Relaxed crystal structures

ScSiSb (P4/nmm), relaxed in r2SCAN:
{"group": "P4/nmm", "origin": 2, "cell": {"a": 3.713, "c": 8.954}, "sites": [["Si", "2a", 0.75, 0.25, 0], ["Sc", "2c", 0.25, 0.25, 0.2398], ["Sb", "2c", 0.25, 0.25, 0.6007]]}

ScSiTe (P4/nmm), no spin, relaxed in r2SCAN:
{"group": "P4/nmm", "origin": 2, "cell": {"a": 3.768, "c": 9.089}, "sites": [["Si", "2a", 0.75, 0.25, 0], ["Sc", "2c", 0.25, 0.25, 0.2442], ["Te", "2c", 0.25, 0.25, 0.6328]]}

Sc3Sb4 (P4/nmm), relaxed in r2SCAN:
{"group": "P4/nmm", "origin": 2, "cell": {"a": 4.194, "c": 20.274}, "sites": [["Sb", "2a", 0.75, 0.25, 0], ["Sc", "2c", 0.25, 0.25, 0.1214], ["Sb", "2c", 0.25, 0.25, 0.2777], ["Sc", "2c", 0.25, 0.25, 0.4236], ["Sb", "2c", 0.25, 0.25, 0.5692], ["Sc", "2c", 0.25, 0.25, 0.712], ["Sb", "2c", 0.25, 0.25, 0.8542]]}

Sc3Sb2 (P4/nmm), relaxed in r2SCAN:
{"group": "P4/nmm", "origin": 2, "cell": {"a": 4.201, "c": 13.733}, "sites": [["Sc", "2a", 0.75, 0.25, 0], ["Sc", "2c", 0.25, 0.25, 0.1949], ["Sb", "2c", 0.25, 0.25, 0.3998], ["Sc", "2c", 0.25, 0.25, 0.6116], ["Sb", "2c", 0.25, 0.25, 0.8377]]}

Sc3SiSb (P4/nmm), relaxed in r2SCAN:
{"group": "P4/nmm", "origin": 2, "cell": {"a": 4.096, "c": 13.33}, "sites": [["Sc", "2a", 0.75, 0.25, 0], ["Sc", "2c", 0.25, 0.25, 0.1903], ["Sb", "2c", 0.25, 0.25, 0.4021], ["Sc", "2c", 0.25, 0.25, 0.6255], ["Si", "2c", 0.25, 0.25, 0.8478]]}

Sc3SiSb (I4/mmm), relaxed in r2SCAN:
{"group": "I4/mmm", "cell": {"a": 4.112, "c": 26.544}, "sites": [["Sc", "4c", 0, 0.5, 0], ["Sc", "4e", 0, 0, 0.0956], ["Sb", "4e", 0, 0, 0.201], ["Sc", "4e", 0, 0, 0.3129], ["Si", "4e", 0, 0, 0.4243]]}

Sc2SiSb (Cmcm), relaxed in PBEsol:
{"group": "Cmcm", "cell": {"a": 4.117, "b": 21.378, "c": 3.8}, "sites": [["Si", "4c", 0, 0.4617, 0.25], ["Sc", "4c", 0, 0.3291, 0.25], ["Sb", "4c", 0, 0.1914, 0.25], ["Sc", "4c", 0, 0.0596, 0.25]]}

Sc5SiSb4 (Cmcm), relaxed in r2SCAN:
{"group": "Cmcm", "cell": {"a": 4.173, "b": 57.074, "c": 4.031}, "sites": [["Si", "4c", 0, 0.4853, 0.25], ["Sc", "4c", 0, 0.4336, 0.25], ["Sb", "4c", 0, 0.3804, 0.25], ["Sc", "4c", 0, 0.3283, 0.25], ["Sb", "4c", 0, 0.2762, 0.25], ["Sc", "4c", 0, 0.2244, 0.25], ["Sb", "4c", 0, 0.1728, 0.25], ["Sc", "4c", 0, 0.1216, 0.25], ["Sb", "4c", 0, 0.0707, 0.25], ["Sc", "4c", 0, 0.0217, 0.25]]}
